Relaxed point defects in TeTlScO6 (P321)

Each is one defect in a periodic cell, named by the atoms that it adds and removes. Nearby atoms may have rearranged, and its site needn't be the most stable one. Unless it was free, the lattice is the bulk crystal's, which may come from another functional.

One interstitial Sc atom (O54Sc10Te9Tl9, charge +3), loosely relaxed in r2SCAN:
82
Lattice="8.9277 0 -4.952 -4.4639 7.7316 -4.952 4.4639 7.7316 4.952" pbc="T T T"
Sc 5.58 9.925 -7.773
Sc 1.96 7.713 -7.534
Sc 5.79 5.54 -7.402
O 4.419 4.24 -6.41
O 7.439 4.639 -6.361
O 0.372 6.676 -6.411
O 1.441 9.447 -6.44
O 7.341 9.57 -6.321
O 5.695 11.869 -6.298
O 3.195 6.891 -6.089
O 5.894 7.04 -5.958
O 4.501 9.377 -5.998
Tl 7.229 2.947 -4.981
Tl -0.993 7.657 -5.036
Tl 2.58 10.612 -4.954
Tl 7.459 12.828 -4.965
Tl 2.786 4.856 -4.924
Tl 7.879 7.621 -4.947
Te 4.431 7.717 -4.93
Sc 5.954 10.418 -4.916
O -2.858 8.39 -3.959
O 3.077 8.604 -3.924
O 5.814 8.616 -3.855
O 4.373 6.208 -3.804
O 8.892 14.034 -3.832
O 7.914 1.038 -3.729
O 4.845 1 -3.642
O 3.005 3.128 -3.586
O 7.369 10.889 -3.554
O 10.066 11.41 -3.598
O 5.721 3.636 -3.547
O 8.864 3.665 -3.537
O -1.377 5.971 -3.541
O 1.398 6.005 -3.545
O 0.194 8.738 -3.496
O 9.144 8.767 -3.541
O 4.54 11.151 -3.535
O 1.148 11.308 -3.508
O 5.939 13.599 -3.534
O 7.493 6.037 -3.421
Sc 1.343 2.277 -2.515
Te 4.503 2.553 -2.532
Te 0.016 5.157 -2.497
Sc 10.743 7.773 -2.451
Te -0.117 10.306 -2.459
Te 8.915 10.352 -2.479
Te 4.526 12.805 -2.469
Sc 1.356 13.181 -2.496
Te 8.894 5.204 -2.404
Sc 5.716 5.497 -2.401
Sc 1.858 7.787 -2.432
Sc 5.742 9.783 -2.067
O 3.13 1.684 -1.516
O 10.359 9.593 -1.48
O 1.26 4.146 -1.441
O 4.493 4.114 -1.394
O 0.301 6.723 -1.4
O 7.61 9.521 -1.355
O 5.705 11.772 -1.356
O -0.065 11.96 -1.441
O 3.006 12.279 -1.432
O 7.409 4.623 -1.324
O 9.207 6.739 -1.313
O 1.232 9.52 -1.349
O 5.81 7.253 -1.212
O 1.397 14.736 -1.174
O 0.007 1.679 -1.073
O 3.116 6.815 -1.073
O 4.099 9.269 -1.085
O 12.045 7.066 -1.016
Te 0.113 0.095 -0.053
Tl 2.768 4.84 -0.005
Te 4.395 7.71 0.035
Tl 7.792 7.7 0.071
Tl 2.711 10.646 0.063
O 5.839 8.507 1.018
O 4.461 6.116 1.051
O 3.122 8.552 1.161
O 2.872 3.141 1.396
O 7.607 5.871 1.399
O 4.461 11.283 1.401
O 1.376 5.967 1.497

One interstitial Tl atom (O54Sc9Te9Tl10, charge +3), loosely relaxed in r2SCAN:
82
Lattice="8.9277 0 -4.952 -4.4639 7.7316 -4.952 4.4639 7.7316 4.952" pbc="T T T"
Sc 5.585 9.923 -7.783
Sc 1.956 7.674 -7.538
Sc 5.778 5.518 -7.403
O 7.429 4.635 -6.352
O 0.354 6.682 -6.404
O 1.412 9.394 -6.439
O 7.38 9.455 -6.394
O 5.801 11.927 -6.445
O 4.469 4.198 -6.34
O 3.171 6.835 -6.074
O 4.411 9.3 -6.062
O 5.874 7.004 -5.954
Tl 7.196 2.94 -4.982
Tl -1.018 7.643 -5.024
Tl 2.536 10.555 -4.961
Tl 7.47 12.819 -4.957
Tl 2.778 4.817 -4.92
Tl 7.866 7.572 -4.939
Te 4.417 7.669 -4.924
Tl 5.925 10.427 -4.918
O -2.888 8.374 -3.952
O 3.078 8.571 -3.917
O 4.347 6.163 -3.79
O 5.808 8.516 -3.797
O 8.847 14.049 -3.797
O 7.873 1.034 -3.74
O 2.987 3.092 -3.584
O 8.848 3.645 -3.561
O 9.109 8.775 -3.552
O 10.057 11.395 -3.582
O 5.707 3.598 -3.523
O -1.395 5.957 -3.539
O 1.383 5.975 -3.549
O 0.238 8.728 -3.545
O 1.15 11.309 -3.509
O 5.888 13.563 -3.54
O 7.434 5.995 -3.43
O 7.359 11.01 -3.417
O 4.406 11.125 -3.44
Sc 1.319 2.257 -2.514
Te 4.481 2.509 -2.529
Te 0.001 5.138 -2.501
Sc 10.719 7.746 -2.47
Te -0.1 10.273 -2.482
Te 8.917 10.334 -2.451
Sc 1.321 13.172 -2.482
Te 8.859 5.195 -2.435
Sc 5.683 5.452 -2.379
Sc 1.862 7.749 -2.437
Te 4.482 12.812 -2.436
Sc 5.73 9.81 -2.057
O 3.102 1.643 -1.519
O 10.355 9.549 -1.475
O 1.248 4.131 -1.445
O 4.479 4.06 -1.374
O 0.284 6.716 -1.421
O 1.263 9.499 -1.377
O -0.075 11.907 -1.432
O 2.966 12.306 -1.377
O 7.428 4.575 -1.314
O 9.17 6.729 -1.346
O 7.593 9.5 -1.338
O 5.648 11.773 -1.309
O -0.011 1.673 -1.069
O 3.121 6.779 -1.079
O 5.81 7.15 -1.143
O 4.119 9.226 -1.081
O 1.355 14.708 -1.147
O 12.011 7.058 -1.01
Te 0.078 0.095 -0.048
Tl 2.741 4.818 0.002
Te 4.381 7.677 0.051
Tl 7.776 7.67 0.076
Tl 2.695 10.62 0.056
O 5.811 8.469 1.046
O 4.376 6.104 1.11
O 3.088 8.544 1.143
O 9.295 8.698 1.306
O 2.889 3.093 1.359
O 7.566 5.877 1.431
O 1.285 5.994 1.412
O 4.433 11.26 1.408

One interstitial Tl atom (O54Sc9Te9Tl10, charge +1), loosely relaxed in r2SCAN:
82
Lattice="8.9277 0 -4.952 -4.4639 7.7316 -4.952 4.4639 7.7316 4.952" pbc="T T T"
Sc 5.607 10.01 -7.793
Sc 1.9 7.709 -7.464
Sc 5.769 5.492 -7.385
O 7.464 9.413 -6.503
O 7.438 4.646 -6.352
O 1.391 9.456 -6.396
O 0.305 6.701 -6.306
O 4.612 4.139 -6.171
O 3.225 6.854 -6.095
O 4.491 9.343 -6.059
O 5.911 7.012 -5.959
Tl 7.139 2.921 -4.991
Tl 7.916 7.611 -4.971
Tl -1.086 7.669 -4.994
Tl 2.672 10.609 -4.981
Tl 2.827 4.827 -4.926
Te 4.469 7.724 -4.945
Tl 6.135 10.54 -4.926
Tl 7.407 12.789 -4.947
O 3.1 8.597 -3.953
O -2.942 8.403 -3.944
O 8.923 13.978 -3.855
O 7.777 0.934 -3.764
O 4.34 6.221 -3.791
O 5.828 8.567 -3.81
O 8.765 3.618 -3.709
O 4.785 0.977 -3.574
O 2.953 3.105 -3.558
O 1.39 5.942 -3.564
O 0.3 8.722 -3.618
O 1.21 11.319 -3.587
O 5.661 3.606 -3.508
O -1.414 5.946 -3.54
O 7.365 6.014 -3.511
O 9.113 8.767 -3.501
O 10.083 11.328 -3.476
O 4.44 11.173 -3.391
O 5.821 13.652 -3.433
O 7.388 10.961 -3.077
Te 8.801 5.191 -2.567
Te -0.028 10.27 -2.558
Sc 1.288 2.237 -2.501
Te 4.447 2.535 -2.495
Te -0.009 5.129 -2.515
Sc 1.889 7.722 -2.505
Sc 10.717 7.675 -2.493
Sc 1.285 13.178 -2.477
Sc 5.649 5.47 -2.388
Te 4.466 12.831 -2.367
Te 8.944 10.279 -2.315
Sc 5.794 9.848 -2.047
O 10.152 4.182 -1.76
O 3.066 1.691 -1.475
O 1.232 4.128 -1.454
O 0.292 6.729 -1.479
O 0.008 11.855 -1.499
O 4.421 4.116 -1.387
O 7.385 4.589 -1.403
O 9.148 6.687 -1.42
O 10.377 9.433 -1.396
O 1.322 9.465 -1.436
O 2.926 12.315 -1.349
O 7.621 9.395 -1.19
O 5.62 11.799 -1.215
O 1.36 14.749 -1.168
O -0.041 1.647 -1.062
O 3.115 6.818 -1.09
O 12.035 7.004 -1.067
O 5.796 7.1 -1.106
O 4.181 9.256 -1.048
Te 0.043 0.061 -0.043
Tl 2.715 4.839 -0.012
Tl 2.654 10.604 0.049
Tl 7.806 7.598 0.099
Te 4.38 7.69 0.056
O 4.322 6.112 1.119
O 5.793 8.433 1.09
O 3.061 8.542 1.131
O 1.185 6.052 1.247
O 2.936 3.082 1.291
O 4.4 11.239 1.418
O 7.545 5.878 1.462

One interstitial Tl atom (O54Sc9Te9Tl10, charge +2, atomic moments summing to 0.9 μB), loosely relaxed in r2SCAN:
82
Lattice="8.9277 0 -4.952 -4.4639 7.7316 -4.952 4.4639 7.7316 4.952" pbc="T T T"
Sc 5.582 9.957 -7.795
Sc 1.928 7.689 -7.5
Sc 5.775 5.507 -7.396
O 5.737 11.909 -6.587
O 7.432 4.638 -6.355
O 0.331 6.688 -6.358
O 1.4 9.42 -6.416
O 7.41 9.451 -6.43
O 4.536 4.172 -6.259
O 3.19 6.849 -6.079
O 4.451 9.326 -6.051
O 5.887 7.012 -5.962
Tl 7.173 2.933 -4.987
Tl 7.888 7.597 -4.955
Tl -1.045 7.655 -5.011
Tl 2.587 10.578 -4.97
Tl 7.439 12.802 -4.957
Tl 2.799 4.822 -4.92
Te 4.438 7.693 -4.93
Tl 6.014 10.507 -4.923
O -2.904 8.378 -3.941
O 3.093 8.585 -3.925
O 4.346 6.188 -3.792
O 5.818 8.546 -3.811
O 8.868 14.019 -3.818
O 7.842 0.998 -3.738
O 2.973 3.097 -3.571
O 8.811 3.637 -3.645
O 1.386 5.961 -3.557
O 0.265 8.725 -3.574
O 5.687 3.598 -3.517
O -1.403 5.953 -3.541
O 7.401 6.005 -3.474
O 9.115 8.77 -3.527
O 1.176 11.311 -3.539
O 10.072 11.365 -3.532
O 5.858 13.601 -3.494
O 4.431 11.15 -3.43
O 7.371 10.967 -3.26
Sc 1.305 2.251 -2.511
Te 4.465 2.52 -2.513
Te -0.003 5.134 -2.508
Te 8.831 5.194 -2.504
Sc 1.873 7.737 -2.465
Sc 10.72 7.715 -2.479
Te -0.074 10.272 -2.514
Sc 1.306 13.172 -2.482
Sc 5.667 5.457 -2.386
Te 8.931 10.309 -2.388
Te 4.474 12.819 -2.405
Sc 5.767 9.82 -2.05
O 3.084 1.659 -1.502
O 1.243 4.131 -1.451
O -0.047 11.888 -1.461
O 4.453 4.084 -1.381
O 7.408 4.577 -1.362
O 0.285 6.721 -1.446
O 9.161 6.708 -1.382
O 1.283 9.482 -1.4
O 10.371 9.499 -1.436
O 2.948 12.309 -1.363
O 7.609 9.454 -1.264
O 5.638 11.781 -1.271
O -0.014 1.662 -1.063
O 3.121 6.795 -1.084
O 5.806 7.129 -1.132
O 4.152 9.24 -1.067
O 1.353 14.715 -1.149
O 12.02 7.041 -1.024
Te 0.068 0.086 -0.041
Tl 2.728 4.827 -0.003
Tl 7.791 7.635 0.085
Te 4.384 7.682 0.052
Tl 2.676 10.61 0.053
O 4.355 6.108 1.114
O 5.806 8.45 1.068
O 3.081 8.541 1.139
O 2.907 3.083 1.322
O 1.238 6.027 1.331
O 9.275 8.7 1.338
O 7.556 5.878 1.445
O 4.418 11.251 1.412

One interstitial Te atom (O54Sc9Te10Tl9, charge +6), loosely relaxed in r2SCAN:
82
Lattice="8.9277 0 -4.952 -4.4639 7.7316 -4.952 4.4639 7.7316 4.952" pbc="T T T"
Sc 5.554 9.878 -7.8
Sc 1.974 7.677 -7.615
Sc 5.775 5.529 -7.389
O 1.422 9.356 -6.483
O 0.406 6.645 -6.394
O 7.424 4.651 -6.349
O 3.203 6.841 -6.14
O 7.182 9.562 -6.121
O 5.782 11.771 -6.104
O 5.871 7.061 -5.903
O 4.527 9.454 -5.926
Tl 7.245 2.955 -4.971
Tl -0.964 7.641 -5.042
Tl 2.391 10.574 -5.015
Tl 7.536 12.87 -4.953
Tl 2.706 4.813 -4.917
Tl 7.923 7.53 -4.937
Te 4.358 7.625 -4.914
Te 5.883 10.342 -4.85
O -2.806 8.394 -3.984
O 3.018 8.568 -3.991
O 4.334 6.173 -3.763
O 5.796 8.705 -3.816
O 8.921 14.075 -3.816
O 8.004 1.078 -3.673
O 7.232 10.937 -3.673
O 4.533 11.058 -3.66
O 2.992 3.109 -3.596
O 1.382 6.016 -3.554
O 9.996 11.401 -3.617
O 5.719 3.599 -3.539
O 8.868 3.666 -3.464
O -1.401 5.973 -3.537
O 9.12 8.741 -3.53
O -1.617 10.86 -3.453
O 1.148 11.295 -3.474
O 5.931 13.547 -3.544
O 10.326 5.885 -3.369
O 7.452 6.027 -3.399
O 0.154 8.734 -3.427
Sc 1.309 2.255 -2.56
Te 4.482 2.492 -2.569
Te 0 5.149 -2.515
Te 8.947 10.306 -2.451
Te 4.533 12.813 -2.462
Sc 1.368 13.178 -2.48
Te 8.838 5.216 -2.385
Sc 5.673 5.428 -2.369
Sc 10.755 7.744 -2.429
Sc 1.884 7.796 -2.376
Te -0.102 10.321 -2.425
Sc 5.688 9.668 -1.814
O 3.106 1.61 -1.576
O 1.24 4.11 -1.478
O 10.39 9.583 -1.479
O 8.787 11.952 -1.507
O 3.02 12.2 -1.486
O 0.319 6.702 -1.398
O 7.631 9.488 -1.374
O 5.661 11.691 -1.386
O -0.045 11.953 -1.417
O 4.521 4 -1.341
O 7.405 4.606 -1.282
O 9.21 6.699 -1.273
O 5.76 7.227 -1.268
O 3.846 9.094 -1.253
O 1.134 9.491 -1.255
O 1.383 14.769 -1.223
O 0.004 1.71 -1.062
O 3.074 6.659 -1.06
O 12.02 7.114 -0.95
Te 0.143 0.124 -0.059
Tl 2.741 4.745 -0.007
Te 4.322 7.649 -0.008
Tl 7.753 7.664 0.074
Tl 2.69 10.616 0.08
O 5.761 8.764 0.667
O 4.506 6.129 1.068
O 3.107 8.523 1.154
O 9.309 8.69 1.257
O 7.612 5.856 1.401
O 4.432 11.285 1.366

One interstitial Te atom (O54Sc9Te10Tl9, charge +4), loosely relaxed in r2SCAN:
82
Lattice="8.9277 0 -4.952 -4.4639 7.7316 -4.952 4.4639 7.7316 4.952" pbc="T T T"
Sc 1.829 7.812 -7.449
Sc 5.679 9.974 -7.273
Sc 5.619 5.529 -7.195
O 7.568 9.659 -6.357
O 5.767 11.858 -6.399
O 4.412 4.141 -6.309
O 1.001 9.536 -6.233
O 7.347 4.653 -6.112
O 5.808 7.242 -6.066
O 4.197 9.353 -6.051
O 3.08 6.912 -6.047
Tl 2.725 4.915 -4.968
Tl -0.94 5.874 -4.977
Tl 2.719 10.685 -4.989
Tl 7.283 2.826 -4.907
Te 4.378 7.797 -4.918
Tl 7.771 7.846 -4.851
Tl 7.326 12.546 -4.942
Te -1.166 8.844 -4.827
O 4.318 6.198 -3.872
O -2.962 8.634 -3.948
O -1.329 10.593 -3.867
O 7.702 0.844 -3.839
O 5.801 8.483 -3.838
O 3.064 8.64 -3.833
O 8.951 13.945 -3.805
O 2.831 3.147 -3.691
O 4.574 11.215 -3.692
O 5.953 13.769 -3.672
O 4.7 1.08 -3.576
O 5.702 3.637 -3.562
O 9.336 8.795 -3.616
O 7.472 10.852 -3.558
O 8.955 3.526 -3.51
O -0.218 3.774 -3.483
O 1.172 5.994 -3.477
O 7.581 6.016 -3.513
O 1.262 11.376 -3.529
O 10.186 11.429 -3.494
O 0.29 8.789 -3.399
O -1.481 6.231 -3.053
Te 4.578 12.837 -2.753
Sc 1.04 2.255 -2.699
Te 4.36 2.704 -2.627
Sc 1.347 13.368 -2.614
Te 8.955 5.15 -2.48
Sc 5.787 5.55 -2.529
Sc 1.878 7.708 -2.451
Te 8.974 10.316 -2.482
Sc 10.859 7.712 -2.449
Sc 5.8 9.972 -2.431
Te 0.107 10.396 -2.369
Te -0.064 5.211 -2.15
O 4.329 4.298 -1.553
O 3.036 12.235 -1.565
O 4.697 14.401 -1.618
O 2.826 2.024 -1.53
O 7.587 9.431 -1.495
O 5.706 11.918 -1.492
O 0.02 12.048 -1.484
O 1.187 4.067 -1.352
O 7.426 4.609 -1.439
O 9.271 6.717 -1.419
O 1.454 9.523 -1.37
O 10.375 9.509 -1.43
O 5.883 7.068 -1.151
O -0.026 1.524 -1.112
O 0.351 6.761 -1.149
O 12.167 6.82 -1.114
O 3.146 7.03 -1.06
O 1.529 14.688 -1.008
O 4.503 9.417 -0.907
Tl 2.748 4.939 -0.077
Tl 7.869 7.727 -0.073
Te 4.543 7.738 0.006
Te 0.055 15.423 -0.029
Tl 2.681 10.447 0.136
O 4.36 6.106 1.007
O 7.591 5.864 1.225
O 5.972 8.234 1.201
O 3.38 8.633 1.274
O 1.467 5.924 1.433

One interstitial Te atom (O54Sc9Te10Tl9, charge +5, atomic moments summing to 0.9 μB), loosely relaxed in r2SCAN:
82
Lattice="8.9277 0 -4.952 -4.4639 7.7316 -4.952 4.4639 7.7316 4.952" pbc="T T T"
Sc 5.537 9.901 -7.823
Sc 1.964 7.673 -7.596
Sc 5.783 5.53 -7.387
O 1.423 9.364 -6.469
O 4.394 4.219 -6.386
O 7.436 4.662 -6.352
O 0.396 6.644 -6.391
O 5.709 11.831 -6.286
O 7.25 9.54 -6.218
O 3.207 6.855 -6.134
O 5.884 7.066 -5.911
O 4.535 9.446 -5.936
Tl 7.225 2.954 -4.987
Tl -0.978 7.644 -5.037
Tl 2.401 10.588 -5.003
Tl 2.738 4.816 -4.913
Tl 7.939 7.536 -4.935
Te 4.376 7.647 -4.921
Tl 7.498 12.843 -4.949
Te 5.907 10.394 -4.85
O -2.83 8.384 -3.98
O 3.032 8.58 -3.987
O 4.344 6.19 -3.768
O 5.796 8.704 -3.824
O 8.905 14.045 -3.82
O 7.982 1.058 -3.676
O 2.989 3.108 -3.58
O 1.394 6.007 -3.559
O 4.5 11.082 -3.599
O 10.035 11.398 -3.579
O 5.71 3.596 -3.536
O 8.844 3.667 -3.543
O -1.392 5.976 -3.54
O 0.18 8.731 -3.461
O 9.125 8.746 -3.518
O -1.615 10.848 -3.506
O 7.32 10.908 -3.507
O 1.132 11.295 -3.468
O 5.917 13.533 -3.537
O 3.133 13.588 -3.535
O 7.439 6.025 -3.414
Te 4.481 2.495 -2.556
Sc 1.307 2.254 -2.547
Te 0.008 5.149 -2.518
Sc 1.349 13.167 -2.472
Te 8.844 5.204 -2.415
Sc 5.674 5.433 -2.374
Sc 10.741 7.737 -2.438
Sc 1.894 7.798 -2.39
Te -0.123 10.295 -2.434
Te 8.941 10.316 -2.43
Te 4.513 12.802 -2.44
Sc 5.722 9.68 -1.83
O 3.104 1.611 -1.562
O 1.244 4.112 -1.477
O 10.389 9.567 -1.468
O 2.998 12.218 -1.45
O 0.326 6.709 -1.415
O 5.655 11.699 -1.352
O -0.079 11.936 -1.415
O 4.512 4.01 -1.344
O 7.392 4.597 -1.31
O 9.19 6.708 -1.307
O 5.767 7.231 -1.261
O 1.159 9.492 -1.283
O 7.646 9.48 -1.312
O 3.886 9.115 -1.237
O 1.368 14.752 -1.213
O -0.007 1.683 -1.067
O 3.09 6.673 -1.068
O 12.004 7.087 -0.953
Te 0.121 0.1 -0.054
Tl 2.736 4.763 -0.006
Te 4.335 7.657 -0.002
Tl 7.767 7.649 0.077
Tl 2.682 10.608 0.086
O 5.771 8.728 0.721
O 4.502 6.13 1.069
O 3.101 8.517 1.149
O 9.307 8.687 1.279
O 4.431 11.279 1.376
O 1.354 5.932 1.503

O in place of one Sc atom (O55Sc8Te9Tl9, charge +1, atomic moments summing to 1.7 μB), loosely relaxed in r2SCAN:
81
Lattice="8.9277 0 -4.952 -4.4639 7.7316 -4.952 4.4639 7.7316 4.952" pbc="T T T"
Sc 5.796 5.478 -7.536
Sc 1.871 7.697 -7.422
Sc 5.625 9.96 -7.381
O 4.537 4.174 -6.491
O 7.394 4.553 -6.354
O 1.418 9.477 -6.37
O 7.422 9.496 -6.403
O 0.278 6.704 -6.323
O 5.588 11.833 -6.302
O 3.174 6.742 -6.126
O 5.893 7.043 -6.124
O 4.213 9.24 -5.858
Tl 2.899 4.634 -5.085
Te 4.47 7.549 -5.008
Tl 7.81 7.738 -4.978
Tl -1.132 7.764 -4.961
Tl 7.2 12.573 -4.977
Te 8.922 0.011 -4.95
Tl 7.198 2.866 -4.932
Tl 2.695 10.719 -4.944
O 4.418 5.969 -3.982
O 8.837 13.877 -3.887
O 7.614 0.85 -3.828
O 2.808 8.178 -3.806
O 5.692 8.319 -3.784
O -3.095 8.451 -3.828
O 4.77 1.005 -3.556
O 1.589 6.226 -3.626
O 9.196 8.693 -3.592
O 0.184 8.822 -3.623
O 7.432 10.824 -3.624
O 2.988 3.15 -3.529
O 8.826 3.545 -3.472
O 5.699 3.615 -3.533
O 0.153 3.745 -3.542
O -1.298 6.03 -3.471
O 7.482 6.013 -3.48
O 4.39 11.229 -3.485
O 1.168 11.35 -3.536
O 5.832 13.654 -3.515
O 2.111 7.346 -2.997
Te 8.96 10.29 -2.575
Te 4.499 2.579 -2.469
Sc 10.816 7.7 -2.502
Sc 5.781 9.948 -2.502
Te -0.133 10.304 -2.549
Sc 1.313 2.294 -2.448
Te 8.87 5.178 -2.443
Sc 5.675 5.565 -2.372
Te 4.439 12.87 -2.443
Sc 1.284 13.21 -2.421
Te -0.011 5.214 -2.305
O 3.085 1.772 -1.452
O 10.347 9.501 -1.498
O 4.516 4.128 -1.362
O 1.292 4.182 -1.38
O 7.363 4.659 -1.367
O 9.222 6.736 -1.377
O 7.578 9.564 -1.446
O 5.691 11.824 -1.412
O -0.06 11.873 -1.424
O 0.326 6.696 -1.252
O 1.217 9.602 -1.325
O 2.962 12.321 -1.339
O 3.519 6.653 -1.189
O -0.092 1.59 -1.088
O 12.074 6.882 -1.092
O 4.41 9.297 -1.116
O 1.418 14.763 -1.065
O 6.034 7.093 -1.015
Tl 2.829 4.921 0.029
Te 4.523 7.735 0.003
Tl 7.859 7.77 0.031
Tl 2.925 10.621 0.016
O 3.108 8.578 1.003
O 5.846 8.545 1.113
O 4.405 6.245 1.213
O 1.272 11.311 1.304
O 2.821 3.203 1.412
O 1.371 5.927 1.462
O 7.515 5.952 1.474

O in place of one Sc atom (O55Sc8Te9Tl9, charge -1), loosely relaxed in r2SCAN:
81
Lattice="8.9277 0 -4.952 -4.4639 7.7316 -4.952 4.4639 7.7316 4.952" pbc="T T T"
Te 4.471 7.749 -9.887
Sc 5.744 5.462 -7.425
Sc 1.869 7.715 -7.421
Sc 5.735 9.938 -7.35
O 4.379 4.199 -6.374
O 0.233 6.76 -6.407
O 1.396 9.509 -6.396
O 7.514 9.469 -6.389
O 7.41 4.616 -6.329
O 5.654 11.838 -6.307
O 5.814 7.096 -6.173
O 3.053 6.977 -5.899
O 4.306 9.341 -5.821
Tl 7.248 2.915 -4.96
Tl 7.918 7.688 -5.034
Tl 7.261 12.583 -4.97
Tl 2.712 4.814 -4.944
Tl -1.042 7.745 -4.858
Te 4.533 7.657 -4.919
Tl 2.68 10.649 -4.919
O 4.502 6.03 -3.973
O 5.996 8.357 -3.89
O 7.61 0.876 -3.839
O -3.08 8.482 -3.845
O 8.796 13.923 -3.821
O 1.231 5.806 -3.746
O 0.338 8.856 -3.652
O 4.759 0.998 -3.573
O 2.948 3.064 -3.588
O 7.387 10.852 -3.579
O 8.915 3.519 -3.489
O 5.694 3.591 -3.533
O 7.544 5.946 -3.504
O -1.446 5.978 -3.496
O 9.161 8.716 -3.505
O -1.554 10.839 -3.498
O 4.385 11.278 -3.547
O 10.094 11.347 -3.534
O 1.214 11.399 -3.542
O 5.841 13.684 -3.546
O 3.502 8.559 -3.386
Sc 5.709 9.957 -2.555
Sc 1.281 2.231 -2.47
Te 4.444 2.567 -2.499
Te 0.005 5.182 -2.483
O 2.67 7.747 -2.473
Sc 10.773 7.737 -2.485
Te 0.015 10.286 -2.468
Te 8.877 10.312 -2.484
Te 4.422 12.899 -2.487
Sc 1.236 13.3 -2.514
Te 8.913 5.136 -2.44
Sc 5.759 5.494 -2.448
O 3.45 6.911 -1.575
O 5.654 11.857 -1.469
O -0.1 12.017 -1.525
O 3.074 1.75 -1.435
O 1.264 4.11 -1.444
O 4.43 4.175 -1.432
O 7.401 4.607 -1.381
O 0.328 6.655 -1.352
O 9.222 6.711 -1.381
O 7.487 9.515 -1.426
O 10.291 9.525 -1.425
O 2.911 12.395 -1.426
O 1.277 9.682 -1.236
O -0.098 1.576 -1.092
O 12.096 6.907 -1.119
O 5.947 7.086 -1.096
O 4.51 9.426 -0.972
O 1.411 14.748 -1.047
Tl 2.718 4.719 0.022
Te 4.493 7.79 -0.044
Tl 7.834 7.757 -0.002
Tl 2.749 10.673 -0.017
O 4.294 6.108 0.861
O 3.037 8.479 0.949
O 5.804 8.318 1.213
O 7.51 5.978 1.383
O 1.401 5.922 1.454
O 4.333 11.195 1.51

O in place of one Sc atom (O55Sc8Te9Tl9, charge -3), loosely relaxed in r2SCAN:
81
Lattice="8.9277 0 -4.952 -4.4639 7.7316 -4.952 4.4639 7.7316 4.952" pbc="T T T"
Sc 5.781 10.002 -7.46
Sc 5.697 5.447 -7.4
Sc 1.921 7.754 -7.425
O 4.326 4.198 -6.372
O 7.355 4.539 -6.382
O 0.278 6.798 -6.395
O 1.408 9.509 -6.418
O 7.508 9.474 -6.433
O 5.67 11.862 -6.339
O 4.412 9.275 -6.157
O 5.818 6.998 -6.116
O 3.073 6.989 -5.921
Tl 7.238 2.91 -4.968
Tl 7.892 7.71 -5.048
Te 4.533 7.773 -4.952
Tl 7.258 12.577 -4.966
Tl 2.713 4.914 -4.899
Tl -1.035 7.732 -4.869
Tl 2.777 10.563 -4.933
O 6.074 8.394 -3.95
O 7.608 0.893 -3.895
O 4.462 6.168 -3.907
O -3.068 8.509 -3.909
O 1.098 5.825 -3.819
O 8.811 13.946 -3.828
O 3.606 8.899 -3.743
O 4.774 1.015 -3.591
O 2.97 3.113 -3.595
O 5.693 3.61 -3.569
O 0.323 8.809 -3.627
O 7.343 10.853 -3.596
O 4.464 11.393 -3.591
O 8.926 3.583 -3.546
O -1.508 5.997 -3.476
O 7.508 5.961 -3.459
O 9.143 8.717 -3.498
O -1.485 10.866 -3.543
O 1.292 11.341 -3.495
O 10.043 11.333 -3.539
O 5.901 13.728 -3.52
O 10.275 5.994 -3.443
Sc 5.582 9.922 -2.616
Sc 1.287 2.273 -2.488
Te 4.46 2.576 -2.511
Te -0.052 5.161 -2.507
Sc 10.749 7.761 -2.45
Te 0.041 10.273 -2.478
Te 8.816 10.314 -2.485
Te 4.482 12.931 -2.466
Sc 1.313 13.216 -2.464
Te 8.882 5.155 -2.421
Sc 5.715 5.502 -2.441
O 2.574 7.356 -2.071
O 3.079 1.741 -1.469
O 1.219 4.106 -1.521
O 7.421 9.499 -1.461
O 5.687 11.858 -1.452
O -0.073 11.979 -1.48
O 4.48 4.138 -1.432
O 7.395 4.56 -1.366
O 10.226 9.531 -1.402
O 2.99 12.385 -1.388
O 0.233 6.541 -1.261
O 3.403 6.624 -1.276
O 9.193 6.714 -1.323
O 1.243 9.63 -1.2
O -0.105 1.559 -1.142
O 12.071 6.897 -1.099
O 5.945 7.05 -1.077
O 1.416 14.736 -1.065
O 4.437 9.323 -1.017
Te 0.014 0.016 -0.016
Tl 2.706 4.806 0.042
Te 4.521 7.74 0.037
Tl 7.82 7.789 -0.001
Tl 2.725 10.61 -0.025
O 3.075 8.478 1.041
O 4.454 6.154 1.087
O 5.876 8.445 1.145
O 7.553 6.023 1.437
O 4.292 11.183 1.452
